Relaxed point defects in MgZn2Se3 (Cc)

Each is one defect in a periodic cell, named by the atoms that it adds and removes. Nearby atoms may have rearranged, and its site needn't be the most stable one. Unless it was free, the lattice is the bulk crystal's, which may come from another functional.

Rh in place of one Mg atom (Mg7RhSe24Zn16, atomic moments summing to 2.5 μB), loosely relaxed in HSE06:
48
Lattice="-5.8589 6.1195 6.6437 -5.8589 -6.1195 6.6437 8.2437 6.1195 6.6473" pbc="T T T"
Mg -1.152 -1.027 3.297
Se -2.353 1.078 4.099
Se 1.157 2.987 4.171
Rh -5.84 -5.085 6.628
Zn -5.856 -1.035 6.649
Mg -2.319 1.039 6.645
Zn 1.199 3.035 6.647
Zn -2.34 5.104 6.642
Zn 4.741 5.104 6.648
Se -3.523 -1.08 7.416
Se -0.005 5.041 7.417
Se 7.083 5.083 7.399
Se 0.092 1.009 7.51
Se -3.537 3.122 7.49
Se 3.524 3.127 7.502
Zn -7.019 -3.043 9.952
Mg -3.495 -1.046 9.959
Zn -7.023 1.014 9.96
Zn 0.039 1.018 9.986
Zn -3.499 3.086 9.966
Zn 3.554 3.086 9.981
Mg 0.026 5.073 9.962
Zn -3.504 7.133 9.956
Zn 3.559 7.13 9.972
Se -4.689 1.075 10.738
Se -1.171 7.194 10.738
Se -8.135 -1.019 10.815
Se -1.088 -1.01 10.821
Se 2.366 1.082 10.786
Se -8.221 3.001 10.803
Se -1.176 2.989 10.823
Se -4.613 5.108 10.822
Se 2.435 5.106 10.827
Se 2.347 9.105 10.819
Mg -4.66 1.04 13.282
Zn -8.203 3.029 13.277
Zn -1.122 3.02 13.298
Zn -4.656 5.096 13.295
Mg -1.141 7.155 13.285
Zn 2.382 9.16 13.29
Se -9.348 1.011 14.123
Se -2.247 1.003 14.144
Se -5.876 3.122 14.136
Se 1.216 3.068 14.122
Se -2.323 5.032 14.079
Se 1.274 7.125 14.138
Zn -5.836 3.084 16.613
Mg -2.307 5.075 16.629

Rh in place of one Mg atom (Mg7RhSe24Zn16, charge -1, atomic moments summing to 1.7 μB), relaxed in HSE06:
48
Lattice="-5.8589 6.1195 6.6437 -5.8589 -6.1195 6.6437 8.2437 6.1195 6.6473" pbc="T T T"
Mg -1.149 -1.054 3.261
Se -2.314 1.09 4.06
Se 1.161 2.995 4.165
Zn -5.828 -0.988 6.622
Mg -2.294 1.044 6.61
Zn -5.838 2.966 6.62
Zn 1.193 3.04 6.64
Zn 4.78 5.056 6.647
Zn -2.375 5.166 6.677
Se -3.495 -1.067 7.401
Se -0.005 5.056 7.415
Se 0.094 1.01 7.509
Se -3.513 3.112 7.482
Se 3.502 3.115 7.509
Zn -7.013 -2.988 9.91
Mg -3.485 -1.045 9.944
Zn -3.5 7.139 9.902
Zn 3.596 7.129 9.926
Zn -7.042 1.021 9.973
Zn 0.105 1.02 10.004
Zn 3.519 3.027 10.007
Zn -3.491 3.09 9.958
Mg 0.042 5.077 9.96
Se -4.686 1.076 10.731
Se -1.168 7.194 10.739
Se -8.153 -1.004 10.843
Se -1.079 -1.012 10.81
Se -8.233 3.002 10.823
Se -1.164 2.991 10.814
Se -4.611 5.112 10.819
Se 2.458 5.119 10.798
Se 2.373 9.09 10.786
Se 2.355 1.091 10.902
Mg -4.628 1.038 13.279
Zn -8.241 2.97 13.303
Zn -1.076 3.063 13.3
Zn -4.661 5.091 13.294
Mg -1.153 7.152 13.289
Rh 2.185 1.013 13.459
Se 1.224 11.029 14.038
Se -9.443 1.012 14.11
Se -2.2 1.003 14.103
Se -5.875 3.104 14.127
Se 1.226 3.212 14.112
Se -2.342 5.038 14.101
Se 1.262 7.114 14.146
Zn -5.82 3.079 16.606
Mg -2.34 5.137 16.667

Rh in place of one Mg atom (Mg7RhSe24Zn16, charge -2, atomic moments summing to 0.9 μB), relaxed in HSE06:
48
Lattice="-5.8589 6.1195 6.6437 -5.8589 -6.1195 6.6437 8.2437 6.1195 6.6473" pbc="T T T"
Mg -0.716 -0.227 2.787
Se -2.367 1.16 4.14
Se 1.148 2.985 4.191
Zn 4.74 4.998 6.593
Zn -5.862 -1.092 6.655
Mg -2.31 0.998 6.665
Zn 1.185 3.02 6.659
Zn -2.404 5.194 6.713
Rh -6.095 -5.27 7.108
Se -3.512 -1.118 7.408
Se -0.015 5.043 7.435
Se 0.091 0.985 7.524
Se -3.508 3.1 7.491
Se 3.48 3.08 7.525
Mg -3.513 -1.061 9.941
Zn 3.589 7.067 9.916
Zn -3.418 7.161 9.936
Zn -7.071 -2.925 9.972
Zn 0.165 1.015 10.023
Zn -7.08 1.153 10.009
Zn -3.488 3.09 9.968
Mg 0.065 5.055 9.982
Zn 3.622 2.956 10.061
Se -4.689 1.076 10.735
Se 2.406 9.072 10.731
Se -1.092 -1.02 10.758
Se -1.153 2.974 10.831
Se -8.137 3.202 10.755
Se -4.549 5.136 10.835
Se 2.474 5.06 10.817
Se -1.098 7.2 10.772
Se -8.157 -0.919 10.878
Se 2.371 1.083 10.977
Zn -8.266 2.933 13.18
Zn 2.433 8.987 13.208
Mg -4.628 1.021 13.283
Zn -1.027 3.018 13.332
Zn -4.653 5.072 13.298
Mg -1.132 7.142 13.321
Se 1.149 10.84 13.946
Se -2.197 0.957 14.094
Se -5.885 3.086 14.104
Se -2.322 5.008 14.102
Se -9.462 1.027 14.163
Se 1.256 3.086 14.194
Se 1.279 7.049 14.167
Zn -5.789 3.087 16.58
Mg -2.339 5.171 16.677

Rh in place of one Mg atom (Mg7RhSe24Zn16, charge -3), loosely relaxed in HSE06:
48
Lattice="-5.8589 6.1195 6.6437 -5.8589 -6.1195 6.6437 8.2437 6.1195 6.6473" pbc="T T T"
Mg -0.642 -0.161 2.721
Se -2.364 1.133 4.132
Se 1.138 2.978 4.175
Zn 1.174 2.994 6.639
Zn 4.699 4.975 6.598
Mg -2.362 1.003 6.66
Zn -2.364 5.183 6.71
Rh -5.895 -5.263 7.126
Se -3.54 -1.134 7.392
Se 0.027 5.029 7.435
Se 0.049 0.988 7.531
Se -3.535 3.118 7.494
Se 3.448 3.052 7.534
Zn -7.088 -2.953 9.896
Mg -3.527 -1.07 9.919
Zn 3.582 7.061 9.927
Zn -3.427 7.159 9.9
Zn -7.096 1.137 10.004
Zn -3.487 3.097 9.968
Mg 0.07 5.054 9.986
Zn 0.177 1.02 10.053
Zn 3.61 2.929 10.076
Se -1.115 -1.018 10.744
Se -4.695 1.072 10.73
Se -8.137 3.197 10.736
Se -1.159 2.979 10.839
Se 2.471 5.047 10.83
Se -1.095 7.201 10.781
Se 2.409 9.073 10.756
Se -8.144 -0.949 10.867
Se -4.541 5.137 10.851
Se 2.367 1.082 11.049
Zn -8.225 2.936 13.169
Mg -4.619 1.025 13.283
Zn 2.315 4.955 13.335
Zn -4.654 5.097 13.31
Mg -1.12 7.147 13.332
Zn 2.357 9.072 13.263
Zn -1.044 3.053 13.361
Se 1.117 10.99 13.858
Se -9.358 1.025 14.142
Se -2.205 0.96 14.1
Se 1.234 2.961 14.137
Se -5.854 3.099 14.114
Se -2.344 5.045 14.137
Se 1.28 7.043 14.172
Zn -5.78 3.094 16.593
Mg -2.346 5.183 16.721

Ga in place of one Zn atom (GaMg8Se24Zn15, charge +1), relaxed in r2SCAN:
48
Lattice="-5.8589 6.1195 6.6437 -5.8589 -6.1195 6.6437 8.2437 6.1195 6.6473" pbc="T T T"
Mg -1.146 -1.052 3.312
Se -2.341 1.085 4.077
Se 1.162 2.976 4.182
Mg -5.839 -5.106 6.629
Ga -5.853 -1.024 6.643
Mg -2.322 1.079 6.62
Zn -5.827 3.05 6.62
Zn 4.721 5.104 6.642
Zn 1.189 3.019 6.659
Zn -2.31 5.109 6.657
Se -3.554 -1.093 7.393
Se 0.019 5.035 7.424
Se 7.05 5.018 7.413
Se 0.073 1.001 7.506
Se -3.536 3.143 7.497
Se 3.51 3.147 7.522
Zn -7.007 -3.012 10.012
Mg -3.507 -1.047 9.992
Zn -7.001 0.992 10.01
Zn 0.027 1.007 9.968
Zn 3.57 3.05 9.981
Zn -3.501 3.101 9.968
Mg -0.008 5.073 9.965
Zn -3.482 7.125 9.984
Zn 3.58 7.186 9.977
Se -4.682 1.09 10.74
Se 2.353 1.08 10.743
Se -1.157 7.209 10.747
Se -8.141 -1.01 10.828
Se -1.089 -1.01 10.822
Se -8.221 2.977 10.809
Se -1.183 2.977 10.819
Se -4.604 5.11 10.827
Se 2.33 9.107 10.817
Se 2.448 5.113 10.859
Mg -4.665 1.057 13.294
Zn -8.181 2.971 13.27
Zn -1.186 3.039 13.269
Zn -4.662 5.108 13.287
Mg -1.173 7.167 13.281
Se -5.888 3.15 14.138
Se 1.192 3.159 14.135
Se -2.332 5.036 14.065
Se 1.296 7.098 14.136
Se -9.305 0.999 14.158
Se -2.243 1.009 14.161
Zn -5.85 3.095 16.603
Mg -2.312 5.074 16.608

Ga in place of one Zn atom (GaMg8Se24Zn15, charge -1), relaxed in r2SCAN:
48
Lattice="-5.8589 6.1195 6.6437 -5.8589 -6.1195 6.6437 8.2437 6.1195 6.6473" pbc="T T T"
Ga -0.42 1.811 2.768
Mg -1.191 -1.008 3.311
Se -2.472 1.052 4.187
Se 1.304 3.015 4.301
Zn -2.322 5.129 6.518
Zn 4.699 5.114 6.646
Mg -5.864 -5.048 6.677
Mg -2.386 1.064 6.697
Zn 1.213 3.05 6.734
Se -3.559 -1.091 7.443
Se -0.009 5.05 7.433
Se 7.018 5.018 7.385
Se 0.048 1.033 7.528
Se -3.568 3.186 7.495
Se 3.531 3.147 7.553
Zn -3.562 3.117 9.95
Mg -3.523 -1.007 9.986
Zn -7.094 0.925 10.04
Zn 0.058 1.025 9.996
Zn 3.572 3.094 10.022
Mg 0.024 5.055 9.966
Zn -3.416 7.154 10
Zn 3.52 7.153 9.951
Se -4.724 1.113 10.749
Se -8.054 -1.144 10.773
Se -1.094 -0.982 10.824
Se 2.389 1.067 10.756
Se -8.214 2.992 10.831
Se -1.234 2.984 10.775
Se 2.434 5.122 10.797
Se -1.094 7.201 10.765
Se 2.344 9.139 10.807
Se -4.61 5.139 10.858
Zn -1.211 3.073 13.231
Mg -4.693 1.057 13.291
Zn -8.195 3.04 13.293
Zn -4.68 5.14 13.32
Zn 2.36 5.156 13.26
Mg -1.129 7.177 13.311
Zn 2.368 9.143 13.279
Se 1.091 3.22 13.96
Se -9.254 1.01 14.145
Se -2.276 1.031 14.126
Se -2.358 5.066 14.074
Se -5.88 3.163 14.164
Se 1.27 7.153 14.185
Zn -5.823 3.125 16.629
Mg -2.195 5.082 16.639

Ga in place of one Zn atom (GaMg8Se24Zn15, atomic moments summing to 0.7 μB), relaxed in HSE06:
48
Lattice="-5.8589 6.1195 6.6437 -5.8589 -6.1195 6.6437 8.2437 6.1195 6.6473" pbc="T T T"
Mg -1.179 -1.038 3.328
Zn -1.196 3.076 3.358
Se -2.382 1.07 4.122
Se 1.137 2.988 4.164
Zn 1.183 3.036 6.633
Zn -2.371 5.102 6.638
Zn 4.737 5.104 6.649
Mg -2.314 1.06 6.66
Se -0.036 5.033 7.377
Se 7.058 5.054 7.434
Se -3.423 -1.075 7.483
Se 0.09 1.016 7.499
Se -3.559 3.124 7.498
Se 3.506 3.131 7.459
Zn 3.555 3.07 9.92
Mg -0.01 5.073 9.905
Zn 3.553 7.158 9.931
Mg -3.49 -1.04 10.011
Zn -7.054 1.038 10.018
Zn 0.029 1.017 9.965
Zn -3.518 3.088 9.969
Zn -3.51 7.133 9.966
Se -4.707 1.081 10.742
Se 2.359 1.085 10.74
Se 2.414 5.11 10.67
Se -1.173 7.191 10.724
Se -8.169 -1.009 10.819
Se -1.077 -1.007 10.831
Se -8.254 3.011 10.844
Se -1.191 2.991 10.799
Se -4.629 5.11 10.824
Se 2.338 9.105 10.825
Mg -4.676 1.026 13.282
Mg 2.374 1.049 13.283
Zn -8.168 3.021 13.312
Zn -1.179 3.022 13.266
Zn -4.673 5.099 13.291
Ga 2.398 5.124 13.266
Mg -1.185 7.159 13.263
Zn 2.366 9.164 13.298
Se -9.324 1.016 14.143
Se -2.269 1.003 14.116
Se -5.851 3.113 14.145
Se -2.345 5.033 14.059
Se 1.116 3.08 14.179
Se 1.182 7.205 14.202
Zn -5.839 3.086 16.615
Mg -2.329 5.073 16.601

Ga in place of one Zn atom (GaMg8Se24Zn15, charge -1), relaxed in HSE06:
48
Lattice="-5.8589 6.1195 6.6437 -5.8589 -6.1195 6.6437 8.2437 6.1195 6.6473" pbc="T T T"
Mg -1.155 -1.034 3.318
Zn -1.148 3.099 3.409
Se -2.317 1.083 4.156
Se 1.183 3.022 4.189
Mg -5.828 -5.048 6.621
Zn 4.734 5.08 6.645
Zn -2.363 -2.956 6.727
Mg -2.375 0.928 6.709
Zn -5.844 3.049 6.673
Zn 1.208 3.043 6.658
Zn -2.326 5.102 6.684
Se -3.686 -1.083 7.401
Se 3.55 3.071 7.436
Se 7.067 5.078 7.415
Se 0.084 1.018 7.489
Se -3.513 3.104 7.499
Se -0.003 5.027 7.463
Mg -3.453 -1.042 9.876
Zn 3.656 3.057 9.9
Zn -3.513 7.163 9.942
Zn 0.056 1.021 9.953
Zn -3.493 3.075 9.971
Mg 0.079 5.099 10.032
Zn 3.624 7.139 9.962
Zn -6.974 1.046 10.067
Se 2.395 1.092 10.724
Se 2.582 5.077 10.693
Se -1.181 7.248 10.673
Se -1.058 -0.997 10.824
Se -4.632 1.057 10.784
Se -1.171 2.976 10.807
Se -4.597 5.117 10.82
Se 2.37 9.094 10.834
Se -8.139 -0.993 10.856
Se -8.184 3.008 10.877
Ga 0.948 5.132 12.754
Mg -1.071 7.114 13.225
Mg -4.671 1.017 13.316
Zn -1.142 2.982 13.304
Zn -4.656 5.107 13.296
Se -9.289 1.038 14.127
Se -2.262 0.977 14.138
Se -5.848 3.124 14.13
Se -2.332 5.025 14.08
Se 1.177 3.06 14.237
Se 1.299 7.222 14.279
Zn -5.807 3.115 16.596
Mg -2.297 5.067 16.62

Mn in place of one Mg atom (Mg7MnSe24Zn16, charge +3, atomic moments summing to 3.8 μB), loosely relaxed in r2SCAN:
48
Lattice="-5.8589 6.1195 6.6437 -5.8589 -6.1195 6.6437 8.2437 6.1195 6.6473" pbc="T T T"
Mg -1.143 -1.04 3.306
Zn -1.137 3.063 3.354
Se -2.337 1.08 4.07
Se 1.163 2.986 4.192
Mn -5.859 -5.072 6.647
Zn -2.359 -3.057 6.617
Zn -5.816 -0.96 6.634
Mg -2.272 1.044 6.64
Zn -5.833 2.955 6.627
Zn -2.349 5.061 6.609
Zn 4.717 5.11 6.637
Zn 1.187 3.05 6.676
Se 7.142 5.06 7.331
Se -3.505 -1.072 7.395
Se -0.025 5.052 7.391
Se 0.156 1 7.532
Se -3.53 3.122 7.48
Se 3.526 3.153 7.537
Mg -3.499 -1.047 9.956
Zn -7.001 1.001 9.979
Zn -0.029 1.014 9.986
Zn -3.51 3.088 9.963
Zn 3.564 3.158 10.014
Mg -0.001 5.084 9.952
Zn -3.53 7.129 10.028
Zn 3.577 7.137 9.984
Se -4.677 1.089 10.711
Se -1.197 7.205 10.719
Se -8.12 -1.021 10.78
Se -1.073 -1.021 10.827
Se 2.342 1.122 10.836
Se -8.217 2.97 10.789
Se -1.187 2.986 10.82
Se -4.596 5.093 10.833
Se 2.429 5.14 10.819
Se 2.32 9.068 10.806
Mg -4.664 1.049 13.274
Zn -1.155 3.01 13.281
Zn -4.65 5.07 13.31
Mg -1.179 7.157 13.285
Se -9.38 1.007 14.117
Se -5.9 3.12 14.135
Se 1.262 3.107 14.087
Se -2.311 5.005 14.091
Se 1.261 7.119 14.144
Se -2.223 0.999 14.15
Zn -5.865 3.072 16.614
Mg -2.327 5.044 16.655

Mn in place of one Mg atom (Mg7MnSe24Zn16, charge +1, atomic moments summing to 3.8 μB), relaxed in r2SCAN:
48
Lattice="-5.8589 6.1195 6.6437 -5.8589 -6.1195 6.6437 8.2437 6.1195 6.6473" pbc="T T T"
Mg -1.159 -1.032 3.309
Zn -1.164 3.067 3.338
Se -2.348 1.079 4.112
Se 1.153 2.98 4.176
Mn -5.842 -5.066 6.632
Zn -5.843 -1.007 6.643
Zn -5.852 3.011 6.64
Zn -2.328 5.076 6.613
Mg -2.304 1.041 6.668
Zn 1.195 3.033 6.658
Zn 4.718 5.113 6.662
Se -3.515 -1.089 7.413
Se -0.006 5.035 7.401
Se 7.085 5.067 7.385
Se 0.126 1.006 7.546
Se -3.534 3.132 7.495
Se 3.519 3.135 7.507
Mg -3.495 -1.047 9.962
Zn -7.008 1.007 9.95
Zn 0.014 1.016 10.022
Zn -3.503 3.084 9.966
Zn 3.575 3.124 9.981
Mg 0.02 5.071 9.95
Zn -3.527 7.131 9.973
Zn 3.567 7.13 9.991
Se -4.684 1.082 10.728
Se -1.191 7.202 10.7
Se -8.122 -1.018 10.793
Se -1.076 -1.017 10.839
Se 2.394 1.097 10.777
Se -8.212 2.984 10.792
Se -1.181 2.988 10.834
Se -4.605 5.105 10.822
Se 2.435 5.113 10.827
Se 2.33 9.086 10.82
Mg -4.667 1.045 13.275
Zn -8.189 3.048 13.26
Zn -1.158 3.015 13.305
Zn -4.657 5.095 13.297
Mg -1.158 7.159 13.263
Se -9.321 1.007 14.089
Se -5.88 3.132 14.134
Se 1.199 3.106 14.127
Se -2.327 5.029 14.069
Se 1.259 7.124 14.133
Se -2.252 1.002 14.166
Zn -5.845 3.085 16.603
Mg -2.303 5.044 16.621

Mn in place of one Mg atom (Mg7MnSe24Zn16, charge -1, atomic moments summing to 3.9 μB), loosely relaxed in r2SCAN:
48
Lattice="-5.8589 6.1195 6.6437 -5.8589 -6.1195 6.6437 8.2437 6.1195 6.6473" pbc="T T T"
Mg -1.154 -1.045 3.304
Se -2.342 1.081 4.096
Se 1.153 2.99 4.168
Zn -5.856 -1.017 6.644
Mg -2.324 1.043 6.644
Zn -5.855 3.012 6.645
Zn 1.201 3.037 6.636
Zn 4.723 5.099 6.638
Mn -5.889 -5.097 6.677
Zn -2.331 5.116 6.656
Se -3.52 -1.083 7.412
Se 0.009 5.042 7.416
Se 7.055 5.03 7.405
Se 0.094 1.013 7.502
Se -3.53 3.132 7.498
Se 3.515 3.13 7.491
Zn -7.025 -3.023 9.947
Zn -3.497 7.139 9.945
Mg -3.497 -1.044 9.957
Zn -7.035 1.015 9.964
Zn 0.056 1.012 9.976
Zn -3.497 3.084 9.964
Zn 3.565 3.072 9.966
Mg 0.032 5.07 9.963
Zn 3.569 7.122 9.977
Se -4.695 1.078 10.739
Se -1.166 7.197 10.732
Se -8.137 -1.012 10.822
Se -1.081 -1.014 10.812
Se 2.37 1.086 10.778
Se -8.223 2.991 10.818
Se -1.177 2.983 10.817
Se -4.6 5.109 10.82
Se 2.446 5.098 10.818
Se 2.348 9.092 10.814
Mg -4.651 1.046 13.287
Zn -8.191 3.017 13.294
Zn -1.133 3.037 13.291
Zn -4.657 5.099 13.292
Mg -1.143 7.16 13.283
Se -9.336 1.01 14.125
Se -2.24 1.009 14.149
Se -5.864 3.129 14.142
Se 1.184 3.122 14.13
Se -2.328 5.038 14.075
Se 1.262 7.122 14.149
Zn -5.824 3.084 16.606
Mg -2.314 5.08 16.626

Mn in place of one Mg atom (Mg7MnSe24Zn16, atomic moments summing to 4.5 μB), loosely relaxed in r2SCAN:
48
Lattice="-5.8589 6.1195 6.6437 -5.8589 -6.1195 6.6437 8.2437 6.1195 6.6473" pbc="T T T"
Mg -1.157 -1.044 3.308
Se -2.35 1.078 4.098
Se 1.153 2.983 4.175
Mn -5.852 -5.073 6.641
Zn -5.847 -1.012 6.644
Mg -2.317 1.043 6.645
Zn -5.854 3.016 6.639
Zn 1.197 3.028 6.646
Zn -2.322 5.096 6.64
Zn 4.724 5.108 6.646
Se -3.516 -1.085 7.411
Se 0.007 5.034 7.412
Se 7.063 5.036 7.405
Se 0.096 1.007 7.513
Se -3.536 3.131 7.494
Se 3.516 3.136 7.5
Zn -7.025 -3.036 9.966
Mg -3.497 -1.05 9.958
Zn -7.015 1.009 9.968
Zn 0.036 1.013 9.982
Zn -3.501 3.088 9.964
Zn 3.559 3.096 9.972
Mg 0.026 5.07 9.959
Zn -3.499 7.132 9.967
Zn 3.567 7.127 9.978
Se -4.686 1.08 10.735
Se 2.369 1.089 10.747
Se -1.169 7.199 10.732
Se -8.133 -1.014 10.815
Se -1.083 -1.014 10.823
Se -8.223 2.984 10.808
Se -1.183 2.982 10.821
Se -4.606 5.106 10.825
Se 2.44 5.109 10.824
Se 2.341 9.094 10.816
Mg -4.663 1.045 13.281
Zn -8.191 3.032 13.279
Zn -1.142 3.021 13.294
Zn -4.656 5.1 13.293
Mg -1.146 7.161 13.281
Se -9.302 1.006 14.136
Se -5.873 3.133 14.138
Se 1.183 3.132 14.14
Se -2.326 5.03 14.067
Se 1.267 7.124 14.148
Se -2.253 1.005 14.154
Zn -5.838 3.085 16.607
Mg -2.309 5.069 16.616

Mn in place of one Mg atom (Mg7MnSe24Zn16, charge +2, atomic moments summing to 3 μB), relaxed in r2SCAN:
48
Lattice="-5.8589 6.1195 6.6437 -5.8589 -6.1195 6.6437 8.2437 6.1195 6.6473" pbc="T T T"
Mg -1.143 -1.036 3.308
Zn -1.14 3.064 3.362
Se -2.338 1.077 4.088
Se 1.16 2.989 4.192
Mn -5.856 -5.069 6.644
Zn -2.356 -3.045 6.61
Zn -5.811 -0.955 6.62
Zn -5.826 2.954 6.618
Zn -2.349 5.055 6.602
Zn 4.717 5.111 6.639
Mg -2.275 1.043 6.652
Zn 1.184 3.055 6.675
Se 7.147 5.069 7.339
Se -3.508 -1.068 7.413
Se -0.029 5.056 7.4
Se 0.154 0.998 7.536
Se -3.531 3.118 7.491
Se 3.523 3.143 7.53
Mg 0.005 5.081 9.949
Mg -3.496 -1.041 9.962
Zn -6.997 1.006 9.955
Zn -0.027 1.014 9.992
Zn -3.507 3.08 9.962
Zn 3.571 3.159 10.003
Zn -3.535 7.127 10.023
Zn 3.577 7.138 9.983
Se -4.68 1.084 10.725
Se -1.202 7.203 10.712
Se -8.128 -1.016 10.782
Se -1.074 -1.021 10.834
Se 2.345 1.118 10.835
Se -8.218 2.976 10.791
Se -1.183 2.988 10.827
Se -4.603 5.092 10.832
Se 2.424 5.136 10.819
Se 2.321 9.074 10.813
Mg -4.66 1.048 13.269
Zn -1.155 3.001 13.281
Zn -4.653 5.063 13.306
Mg -1.17 7.155 13.271
Se -9.385 1.012 14.114
Se -5.903 3.114 14.141
Se 1.268 3.1 14.092
Se -2.313 5.009 14.086
Se 1.253 7.12 14.14
Se -2.225 0.996 14.159
Zn -5.856 3.073 16.607
Mg -2.323 5.038 16.642

Mn in place of one Mg atom (Mg7MnSe24Zn16, charge +2, atomic moments summing to 3.1 μB), relaxed in HSE06:
48
Lattice="-5.8589 6.1195 6.6437 -5.8589 -6.1195 6.6437 8.2437 6.1195 6.6473" pbc="T T T"
Mg -1.143 -1.035 3.305
Zn -1.141 3.066 3.353
Se -2.339 1.074 4.085
Se 1.165 2.997 4.185
Zn -2.348 -3.051 6.617
Zn -5.821 -0.958 6.626
Mg -2.287 1.039 6.645
Zn -5.827 2.965 6.621
Zn -2.348 5.06 6.61
Zn 4.716 5.113 6.638
Mn -5.852 -5.079 6.652
Zn 1.188 3.056 6.673
Se -3.511 -1.069 7.417
Se 7.126 5.049 7.355
Se -0.023 5.056 7.41
Se 0.131 1.006 7.522
Se -3.524 3.112 7.49
Se 3.53 3.135 7.52
Mg -3.495 -1.036 9.963
Zn -7.004 1.008 9.958
Zn -0.029 1.01 9.983
Zn -3.504 3.078 9.964
Zn 3.566 3.146 9.998
Mg 0.009 5.086 9.954
Zn -3.526 7.126 10.03
Zn 3.569 7.14 9.977
Se -4.682 1.079 10.732
Se -1.189 7.198 10.728
Se -8.135 -1.019 10.787
Se -1.081 -1.028 10.829
Se 2.335 1.109 10.804
Se -8.217 2.987 10.793
Se -1.174 2.996 10.814
Se -4.609 5.09 10.833
Se 2.423 5.129 10.819
Se 2.33 9.089 10.811
Mg -4.661 1.04 13.27
Zn -1.152 3.009 13.272
Zn -4.657 5.071 13.308
Mg -1.164 7.149 13.278
Se -9.35 1.013 14.141
Se -5.886 3.108 14.135
Se 1.253 3.112 14.09
Se -2.315 5.014 14.089
Se 1.252 7.127 14.14
Se -2.233 1.004 14.152
Zn -5.851 3.07 16.606
Mg -2.323 5.049 16.642

Mn in place of one Mg atom (Mg7MnSe24Zn16, charge +1, atomic moments summing to 3.8 μB), relaxed in HSE06:
48
Lattice="-5.8589 6.1195 6.6437 -5.8589 -6.1195 6.6437 8.2437 6.1195 6.6473" pbc="T T T"
Mg -1.163 -1.033 3.308
Se -2.348 1.076 4.11
Se 1.155 2.984 4.171
Mn -5.846 -5.074 6.635
Zn -5.851 -1.017 6.646
Zn -5.856 3.022 6.641
Zn -2.327 5.076 6.625
Mg -2.313 1.038 6.663
Zn 1.192 3.038 6.657
Zn 4.718 5.107 6.664
Se -3.52 -1.081 7.42
Se -0.002 5.043 7.412
Se 7.076 5.062 7.399
Se 0.112 1.009 7.529
Se -3.534 3.122 7.494
Se 3.52 3.123 7.497
Zn -7.012 1.008 9.949
Zn -7.028 -3.046 9.978
Mg -3.494 -1.045 9.965
Zn 0.017 1.015 10.011
Zn -3.499 3.084 9.969
Zn 3.569 3.113 9.976
Mg 0.024 5.072 9.955
Zn -3.523 7.13 9.972
Zn 3.56 7.132 9.985
Se -4.683 1.078 10.73
Se -1.182 7.197 10.707
Se -8.133 -1.015 10.804
Se -1.081 -1.016 10.837
Se 2.391 1.086 10.758
Se -8.213 2.99 10.796
Se -1.172 2.99 10.832
Se -4.615 5.105 10.821
Se 2.434 5.109 10.825
Se 2.342 9.1 10.818
Mg -4.663 1.04 13.275
Zn -1.151 3.023 13.307
Zn -8.189 3.051 13.267
Zn -4.661 5.094 13.298
Mg -1.147 7.156 13.265
Se -9.307 1.008 14.101
Se -5.873 3.122 14.133
Se 1.202 3.101 14.13
Se -2.328 5.039 14.067
Se 1.267 7.126 14.129
Se -2.251 1.006 14.157
Zn -5.838 3.086 16.607
Mg -2.303 5.053 16.615

Mn in place of one Mg atom (Mg7MnSe24Zn16, charge -1, atomic moments summing to 4 μB), relaxed in HSE06:
48
Lattice="-5.8589 6.1195 6.6437 -5.8589 -6.1195 6.6437 8.2437 6.1195 6.6473" pbc="T T T"
Mg -1.156 -1.037 3.318
Se -2.349 1.077 4.099
Se 1.164 2.994 4.164
Zn -5.856 -1.017 6.641
Mg -2.325 1.037 6.642
Zn -5.848 3.02 6.639
Zn 1.2 3.043 6.634
Zn 4.716 5.097 6.637
Mn -5.875 -5.097 6.674
Zn -2.332 5.103 6.651
Se -3.522 -1.077 7.423
Se 0.003 5.047 7.426
Se 7.051 5.031 7.423
Se 0.084 1.018 7.495
Se -3.529 3.118 7.494
Se 3.516 3.12 7.49
Zn -7.017 -3.033 9.959
Mg -3.497 -1.038 9.964
Zn -7.032 1.011 9.966
Zn 0.045 1.013 9.969
Zn -3.49 3.083 9.964
Zn 3.564 3.074 9.966
Mg 0.029 5.074 9.967
Zn -3.499 7.132 9.957
Zn 3.561 7.125 9.969
Se -4.691 1.078 10.742
Se -1.163 7.195 10.739
Se -8.145 -1.019 10.82
Se -1.086 -1.014 10.811
Se 2.368 1.078 10.778
Se -8.22 2.996 10.81
Se -1.171 2.988 10.814
Se -4.611 5.103 10.82
Se 2.438 5.098 10.816
Se 2.356 9.104 10.814
Mg -4.653 1.038 13.285
Zn -8.187 3.033 13.283
Zn -1.131 3.041 13.285
Zn -4.664 5.1 13.292
Mg -1.14 7.156 13.284
Se -9.319 1.014 14.131
Se -2.243 1.013 14.139
Se -5.864 3.118 14.135
Se 1.188 3.117 14.137
Se -2.331 5.042 14.075
Se 1.267 7.128 14.145
Zn -5.82 3.083 16.606
Mg -2.311 5.08 16.62
